Relaxed structures from a DFT study of CH2CCH adsorbed on Si-terminated PtSi(011) (axes b < a < c)

They can include metastable forms and reference structures, such as a clean host or a free molecule. Learned potentials proposed many of the starting structures, and made any amorphous part.

A slab (C3H3Pt48Si48), relaxed in rev-vdW-DF2 with the first 48 atoms held:
102
Lattice="13.2958 0 0 -5.9615 11.8844 0 0 0 25" pbc="T T F"
Si 6.135 1.099 6
Si 12.101 1.52 6
Si 1.321 4.07 6
Si 7.286 4.491 6
Si -3.494 7.041 6
Si 2.472 7.462 6
Si 4.988 10.012 6
Si -2.342 10.433 6
Pt 3.877 0.831 6.859
Pt 8.06 2.352 6.859
Pt -0.938 3.802 6.859
Pt 3.245 5.323 6.859
Pt 7.544 6.773 6.859
Pt -1.569 8.294 6.859
Pt 2.729 9.744 6.859
Pt 6.912 11.265 6.859
Pt 10.164 0.376 7.21
Pt 1.167 1.826 7.21
Pt 5.35 3.347 7.21
Pt 9.648 4.797 7.21
Pt 0.535 6.318 7.21
Pt 4.834 7.768 7.21
Pt -4.279 9.289 7.21
Pt 0.019 10.739 7.21
Si 7.906 0.108 8.069
Si 10.422 2.658 8.069
Si 3.091 3.079 8.069
Si 5.607 5.629 8.069
Si -1.723 6.051 8.069
Si 0.793 8.601 8.069
Si 6.758 9.022 8.069
Si -4.021 11.572 8.069
Si 4.608 0.151 9.099
Si 7.124 2.701 9.099
Si -0.206 3.122 9.099
Si 2.31 5.672 9.099
Si 8.275 6.093 9.099
Si -2.505 8.643 9.099
Si 3.461 9.065 9.099
Si 5.977 11.615 9.099
Pt 0.567 0.984 9.958
Pt 4.866 2.433 9.958
Pt 9.049 3.955 9.958
Pt 0.051 5.405 9.958
Pt 4.234 6.926 9.958
Pt 8.533 8.376 9.958
Pt -0.58 9.897 9.958
Pt 3.719 11.347 9.958
Pt 6.952 0.472 10.266
Pt 11.17 1.972 10.262
Pt 2.131 3.441 10.287
Pt 6.36 4.942 10.268
Pt -2.678 6.413 10.266
Pt 1.548 7.913 10.266
Pt 5.798 9.376 10.263
Pt -3.25 10.882 10.256
Si 7.789 10.569 11.032
Si 2.855 1.305 11.118
Si 8.938 1.642 11.118
Si -1.97 4.271 11.127
Si 4.129 4.612 11.13
Si 6.506 7.236 11.138
Si -0.683 7.578 11.121
Si 1.694 10.213 11.124
Si -0.451 1.24 12.278
Si 5.534 1.658 12.289
Si 8.048 4.207 12.294
Si 0.728 4.598 12.298
Si 3.242 7.157 12.301
Si 9.207 7.56 12.288
Si -1.575 10.137 12.277
Si 4.357 10.549 12.276
Pt 10.527 0.981 13.04
Pt 0.912 6.92 13.04
Pt -3.921 9.883 12.976
Pt 0.391 11.344 13.045
Pt 1.523 2.389 13.116
Pt 5.734 3.969 13.056
Pt 10.028 5.396 13.067
Pt 5.206 8.361 13.087
Pt 6.671 10.819 13.095
Pt 3.589 0.435 13.2
Pt 7.83 1.903 13.199
Pt -1.237 3.401 13.212
Pt 3.019 4.849 13.214
Pt -1.79 7.847 13.204
Pt 2.426 9.339 13.209
Pt 7.254 6.393 13.252
Si 1.302 0.086 14.086
Si 7.492 8.733 14.092
Si 3.832 2.71 14.183
Si 9.772 3.13 14.17
Si -0.984 5.695 14.168
Si 4.955 6.104 14.185
Si 0.147 9.086 14.169
Si 2.66 11.634 14.167
C -4.878 11.603 16.005
C 7.791 9.049 16.128
C -5.178 10.389 16.295
H 8.589 8.341 16.401
H 6.816 8.752 16.543
H 1.287 0.544 16.692

A slab (C3H3Pt48Si48), relaxed in rev-vdW-DF2 with the first 48 atoms held:
102
Lattice="13.2958 0 0 -5.9615 11.8844 0 0 0 25" pbc="T T F"
Si 6.135 1.099 6
Si 12.101 1.52 6
Si 1.321 4.07 6
Si 7.286 4.491 6
Si -3.494 7.041 6
Si 2.472 7.462 6
Si 4.988 10.012 6
Si -2.342 10.433 6
Pt 3.877 0.831 6.859
Pt 8.06 2.352 6.859
Pt -0.938 3.802 6.859
Pt 3.245 5.323 6.859
Pt 7.544 6.773 6.859
Pt -1.569 8.294 6.859
Pt 2.729 9.744 6.859
Pt 6.912 11.265 6.859
Pt 10.164 0.376 7.21
Pt 1.167 1.826 7.21
Pt 5.35 3.347 7.21
Pt 9.648 4.797 7.21
Pt 0.535 6.318 7.21
Pt 4.834 7.768 7.21
Pt -4.279 9.289 7.21
Pt 0.019 10.739 7.21
Si 7.906 0.108 8.069
Si 10.422 2.658 8.069
Si 3.091 3.079 8.069
Si 5.607 5.629 8.069
Si -1.723 6.051 8.069
Si 0.793 8.601 8.069
Si 6.758 9.022 8.069
Si -4.021 11.572 8.069
Si 4.608 0.151 9.099
Si 7.124 2.701 9.099
Si -0.206 3.122 9.099
Si 2.31 5.672 9.099
Si 8.275 6.093 9.099
Si -2.505 8.643 9.099
Si 3.461 9.065 9.099
Si 5.977 11.615 9.099
Pt 0.567 0.984 9.958
Pt 4.866 2.433 9.958
Pt 9.049 3.955 9.958
Pt 0.051 5.405 9.958
Pt 4.234 6.926 9.958
Pt 8.533 8.376 9.958
Pt -0.58 9.897 9.958
Pt 3.719 11.347 9.958
Pt 2.136 3.466 10.235
Pt 6.958 0.47 10.257
Pt 11.172 1.961 10.257
Pt 6.355 4.93 10.289
Pt -2.678 6.417 10.264
Pt 1.546 7.907 10.267
Pt 5.804 9.385 10.264
Pt -3.283 10.878 10.253
Si 2.886 1.301 11.068
Si 8.941 1.639 11.127
Si -1.983 4.27 11.113
Si 4.127 4.614 11.133
Si 6.506 7.241 11.13
Si -0.685 7.578 11.119
Si 1.711 10.209 11.112
Si 7.777 10.55 11.145
Si -0.471 1.233 12.296
Si 5.535 1.624 12.281
Si 7.999 4.186 12.303
Si 0.7 4.637 12.265
Si 3.248 7.172 12.287
Si 9.165 7.572 12.293
Si -1.58 10.093 12.272
Si 4.408 10.57 12.302
Pt 1.537 2.438 12.88
Pt 9.996 5.396 13.033
Pt 0.425 11.307 13.007
Pt 3.629 0.338 13.136
Pt 10.525 0.987 13.066
Pt 0.913 6.922 13.054
Pt 5.221 8.397 13.05
Pt -3.941 9.865 13.069
Pt 7.826 1.898 13.21
Pt -1.261 3.414 13.193
Pt 5.659 3.877 13.162
Pt 3.023 4.905 13.222
Pt 7.2 6.333 13.213
Pt -1.809 7.83 13.194
Pt 2.446 9.332 13.195
Pt 6.725 10.863 13.288
Si 1.38 0.265 14.106
Si 3.659 2.691 14.122
Si 0.151 9.07 14.149
Si 9.756 3.156 14.166
Si -1.012 5.692 14.162
Si 4.942 6.14 14.187
Si 7.477 8.643 14.158
Si 2.659 11.622 14.169
C 3.542 1.242 15.287
C 2.207 0.748 15.74
H 4.401 0.964 15.91
C 1.843 0.494 17.008
H 0.873 0.051 17.241
H 2.505 0.714 17.85

A slab (C3H3Pt48Si48), relaxed in rev-vdW-DF2 with the first 48 atoms held:
102
Lattice="13.2958 0 0 -5.9615 11.8844 0 0 0 25" pbc="T T F"
Si 6.135 1.099 6
Si 12.101 1.52 6
Si 1.321 4.07 6
Si 7.286 4.491 6
Si -3.494 7.041 6
Si 2.472 7.462 6
Si 4.988 10.012 6
Si -2.342 10.433 6
Pt 3.877 0.831 6.859
Pt 8.06 2.352 6.859
Pt -0.938 3.802 6.859
Pt 3.245 5.323 6.859
Pt 7.544 6.773 6.859
Pt -1.569 8.294 6.859
Pt 2.729 9.744 6.859
Pt 6.912 11.265 6.859
Pt 10.164 0.376 7.21
Pt 1.167 1.826 7.21
Pt 5.35 3.347 7.21
Pt 9.648 4.797 7.21
Pt 0.535 6.318 7.21
Pt 4.834 7.768 7.21
Pt -4.279 9.289 7.21
Pt 0.019 10.739 7.21
Si 7.906 0.108 8.069
Si 10.422 2.658 8.069
Si 3.091 3.079 8.069
Si 5.607 5.629 8.069
Si -1.723 6.051 8.069
Si 0.793 8.601 8.069
Si 6.758 9.022 8.069
Si -4.021 11.572 8.069
Si 4.608 0.151 9.099
Si 7.124 2.701 9.099
Si -0.206 3.122 9.099
Si 2.31 5.672 9.099
Si 8.275 6.093 9.099
Si -2.505 8.643 9.099
Si 3.461 9.065 9.099
Si 5.977 11.615 9.099
Pt 0.567 0.984 9.958
Pt 4.866 2.433 9.958
Pt 9.049 3.955 9.958
Pt 0.051 5.405 9.958
Pt 4.234 6.926 9.958
Pt 8.533 8.376 9.958
Pt -0.58 9.897 9.958
Pt 3.719 11.347 9.958
Pt 6.953 0.454 10.248
Pt 11.194 1.974 10.252
Pt 2.135 3.446 10.266
Pt 6.358 4.943 10.258
Pt -2.685 6.406 10.283
Pt 1.544 7.911 10.261
Pt 5.8 9.377 10.257
Pt -3.268 10.884 10.266
Si 8.923 1.671 11.044
Si 2.835 1.304 11.119
Si -1.963 4.274 11.131
Si 4.122 4.621 11.116
Si 6.512 7.239 11.128
Si -0.689 7.579 11.13
Si 7.798 10.543 11.114
Si 1.718 10.194 11.154
Si -0.409 1.229 12.272
Si 5.48 1.632 12.255
Si 8.029 4.169 12.302
Si 0.719 4.649 12.289
Si 3.226 7.211 12.312
Si 9.208 7.546 12.3
Si -1.606 10.101 12.29
Si 4.409 10.535 12.275
Pt 10.553 0.977 12.924
Pt 5.689 3.955 13.021
Pt -3.914 9.874 13.039
Pt 0.363 11.289 12.993
Pt 7.758 1.859 13.097
Pt 1.535 2.446 13.051
Pt 9.999 5.325 13.128
Pt 0.928 6.963 13.054
Pt 5.22 8.371 13.062
Pt 3.555 0.414 13.194
Pt -1.206 3.426 13.219
Pt 3.009 4.891 13.196
Pt 7.245 6.356 13.208
Pt -1.808 7.799 13.217
Pt 6.707 10.813 13.194
Pt 2.466 9.43 13.325
Si 3.8 2.717 14.146
Si 9.808 3.008 14.091
Si 0.134 9.095 14.139
Si 1.293 0.174 14.173
Si -0.972 5.69 14.195
Si 4.961 6.104 14.161
Si 7.496 8.651 14.167
Si 2.782 11.767 14.181
C 8.181 1.204 15.364
C 8.945 2.429 15.678
H 7.335 0.985 16.03
C 8.824 3.142 16.819
H 9.346 4.09 16.955
H 8.187 2.802 17.641

A slab (C3H3Pt48Si48), relaxed in rev-vdW-DF2 with the first 48 atoms held:
102
Lattice="13.2958 0 0 -5.9615 11.8844 0 0 0 25" pbc="T T F"
Si 6.135 1.099 6
Si 12.101 1.52 6
Si 1.321 4.07 6
Si 7.286 4.491 6
Si -3.494 7.041 6
Si 2.472 7.462 6
Si 4.988 10.012 6
Si -2.342 10.433 6
Pt 3.877 0.831 6.859
Pt 8.06 2.352 6.859
Pt -0.938 3.802 6.859
Pt 3.245 5.323 6.859
Pt 7.544 6.773 6.859
Pt -1.569 8.294 6.859
Pt 2.729 9.744 6.859
Pt 6.912 11.265 6.859
Pt 10.164 0.376 7.21
Pt 1.167 1.826 7.21
Pt 5.35 3.347 7.21
Pt 9.648 4.797 7.21
Pt 0.535 6.318 7.21
Pt 4.834 7.768 7.21
Pt -4.279 9.289 7.21
Pt 0.019 10.739 7.21
Si 7.906 0.108 8.069
Si 10.422 2.658 8.069
Si 3.091 3.079 8.069
Si 5.607 5.629 8.069
Si -1.723 6.051 8.069
Si 0.793 8.601 8.069
Si 6.758 9.022 8.069
Si -4.021 11.572 8.069
Si 4.608 0.151 9.099
Si 7.124 2.701 9.099
Si -0.206 3.122 9.099
Si 2.31 5.672 9.099
Si 8.275 6.093 9.099
Si -2.505 8.643 9.099
Si 3.461 9.065 9.099
Si 5.977 11.615 9.099
Pt 0.567 0.984 9.958
Pt 4.866 2.433 9.958
Pt 9.049 3.955 9.958
Pt 0.051 5.405 9.958
Pt 4.234 6.926 9.958
Pt 8.533 8.376 9.958
Pt -0.58 9.897 9.958
Pt 3.719 11.347 9.958
Pt 6.356 4.931 10.245
Pt 6.953 0.471 10.265
Pt 11.174 1.969 10.267
Pt 2.131 3.439 10.255
Pt -2.678 6.415 10.26
Pt 1.544 7.906 10.259
Pt 5.808 9.388 10.263
Pt -3.271 10.88 10.264
Si 2.842 1.298 11.124
Si 8.94 1.644 11.121
Si -1.977 4.275 11.119
Si 4.106 4.618 11.104
Si 6.548 7.231 11.093
Si -0.687 7.58 11.121
Si 1.696 10.211 11.12
Si 7.788 10.566 11.122
Si -0.437 1.233 12.289
Si 5.51 1.618 12.288
Si 8.024 4.196 12.291
Si 0.701 4.624 12.29
Si 3.223 7.176 12.297
Si 9.182 7.582 12.293
Si -1.586 10.133 12.285
Si 4.389 10.562 12.28
Pt 10.531 0.982 13.046
Pt 1.534 2.447 13.029
Pt 5.677 3.934 13.007
Pt 10.004 5.399 13.034
Pt 5.207 8.369 12.992
Pt 0.396 11.335 13.044
Pt 0.906 6.926 13.054
Pt -3.92 9.89 13.053
Pt 3.557 0.407 13.205
Pt 7.814 1.903 13.192
Pt -1.258 3.402 13.2
Pt 3.016 4.882 13.224
Pt 7.222 6.371 13.246
Pt -1.801 7.842 13.201
Pt 2.431 9.35 13.206
Pt 6.694 10.844 13.225
Si 3.804 2.703 14.142
Si 4.948 6.1 14.126
Si 7.475 8.711 14.119
Si 1.29 0.203 14.178
Si 9.752 3.141 14.158
Si -1.02 5.69 14.165
Si 0.142 9.084 14.162
Si 2.669 11.647 14.161
C 6.861 6.72 15.409
C 5.598 6.46 15.817
H 8.847 7.534 15.81
C 7.778 7.798 15.826
H 7.503 8.333 16.75
H 5.148 6.79 16.759

A slab (C3H3Pt48Si48), relaxed in rev-vdW-DF2 with the first 48 atoms held:
102
Lattice="13.2958 0 0 -5.9615 11.8844 0 0 0 25" pbc="T T F"
Si 6.135 1.099 6
Si 12.101 1.52 6
Si 1.321 4.07 6
Si 7.286 4.491 6
Si -3.494 7.041 6
Si 2.472 7.462 6
Si 4.988 10.012 6
Si -2.342 10.433 6
Pt 3.877 0.831 6.859
Pt 8.06 2.352 6.859
Pt -0.938 3.802 6.859
Pt 3.245 5.323 6.859
Pt 7.544 6.773 6.859
Pt -1.569 8.294 6.859
Pt 2.729 9.744 6.859
Pt 6.912 11.265 6.859
Pt 10.164 0.376 7.21
Pt 1.167 1.826 7.21
Pt 5.35 3.347 7.21
Pt 9.648 4.797 7.21
Pt 0.535 6.318 7.21
Pt 4.834 7.768 7.21
Pt -4.279 9.289 7.21
Pt 0.019 10.739 7.21
Si 7.906 0.108 8.069
Si 10.422 2.658 8.069
Si 3.091 3.079 8.069
Si 5.607 5.629 8.069
Si -1.723 6.051 8.069
Si 0.793 8.601 8.069
Si 6.758 9.022 8.069
Si -4.021 11.572 8.069
Si 4.608 0.151 9.099
Si 7.124 2.701 9.099
Si -0.206 3.122 9.099
Si 2.31 5.672 9.099
Si 8.275 6.093 9.099
Si -2.505 8.643 9.099
Si 3.461 9.065 9.099
Si 5.977 11.615 9.099
Pt 0.567 0.984 9.958
Pt 4.866 2.433 9.958
Pt 9.049 3.955 9.958
Pt 0.051 5.405 9.958
Pt 4.234 6.926 9.958
Pt 8.533 8.376 9.958
Pt -0.58 9.897 9.958
Pt 3.719 11.347 9.958
Pt 5.803 9.38 10.246
Pt 6.953 0.473 10.267
Pt 11.176 1.967 10.255
Pt 2.136 3.441 10.266
Pt 6.359 4.933 10.257
Pt -2.68 6.409 10.26
Pt 1.545 7.911 10.264
Pt -3.271 10.884 10.274
Si 2.858 1.304 11.117
Si 8.949 1.636 11.118
Si -1.969 4.267 11.12
Si 4.127 4.608 11.124
Si 6.529 7.227 11.106
Si -0.687 7.58 11.119
Si 1.7 10.214 11.118
Si 7.763 10.583 11.102
Si -0.434 1.214 12.295
Si 5.536 1.651 12.287
Si 8.059 4.187 12.292
Si 0.717 4.614 12.287
Si 3.22 7.141 12.29
Si 9.217 7.569 12.286
Si -1.591 10.139 12.28
Si 4.39 10.543 12.291
Pt 10.539 0.968 13.028
Pt 5.741 3.955 13.036
Pt 0.902 6.922 13.047
Pt 5.215 8.334 12.995
Pt -3.922 9.872 12.999
Pt 0.388 11.34 13.038
Pt 1.543 2.421 13.054
Pt 10.03 5.393 13.053
Pt 3.593 0.442 13.212
Pt 7.842 1.887 13.198
Pt -1.236 3.394 13.201
Pt 3.015 4.854 13.206
Pt 7.257 6.371 13.225
Pt -1.784 7.846 13.205
Pt 2.432 9.325 13.191
Pt 6.689 10.805 13.263
Si 1.339 0.201 14.125
Si 4.96 6.104 14.14
Si 7.496 8.651 14.137
Si 3.837 2.724 14.172
Si 9.785 3.122 14.163
Si -0.993 5.685 14.164
Si 0.156 9.095 14.164
Si 2.666 11.612 14.156
C 7.137 10.671 15.411
C -5.281 11.637 15.782
C 7.01 9.299 15.928
H 5.979 8.927 16.028
H 7.63 9.055 16.804
H -4.825 11.713 16.777
